Relaxed structures from a DFT study of a free-standing (110) film of 7 cation layers cut from rock salt (Fm-3m) ZnO; bare

They can include metastable forms, forms that only their symmetry keeps from distorting, and reference structures, such as a clean host or a free molecule. Many lattices were held, and may come from another functional. Learned potentials proposed many of the starting structures, and made any amorphous part.

A film (7 O and 7 Zn atoms), relaxed in r2SCAN+rVV10:
14
Lattice="3.0118 0 0 0 4.2594 0 0 0 22.9" pbc="T T F"
O 2.996 2.123 6.989
Zn 2.998 4.25 7.051
Zn 1.491 2.12 8.347
O 1.493 4.252 8.413
O 3.004 2.121 9.954
Zn 3.005 4.249 9.971
O 1.501 4.25 11.45
Zn 1.501 2.119 11.45
O 3.009 2.12 12.946
Zn 3.009 4.248 12.929
O 1.505 4.25 14.487
Zn 1.504 2.119 14.553
Zn 3.012 4.247 15.849
O 3.01 2.121 15.911

A film (7 O and 7 Zn atoms), relaxed in r2SCAN+rVV10:
14
Lattice="3.0118 0 0 0 4.2594 0 0 0 24.2" pbc="T T F"
O 0.504 1.781 6.992
Zn 2.009 0.726 7.229
Zn 0.507 2.614 8.749
O 2.011 3.848 8.775
Zn 2.004 0.469 10.481
O 0.461 1.773 10.503
Zn 1.168 2.225 12.303
O 1.521 4.171 12.282
Zn 3.006 0.094 13.6
O 2.66 2.043 13.633
O 0.782 3.89 15.367
Zn 2.259 2.603 15.475
Zn 0.741 0.724 16.926
O 2.249 1.78 17.208
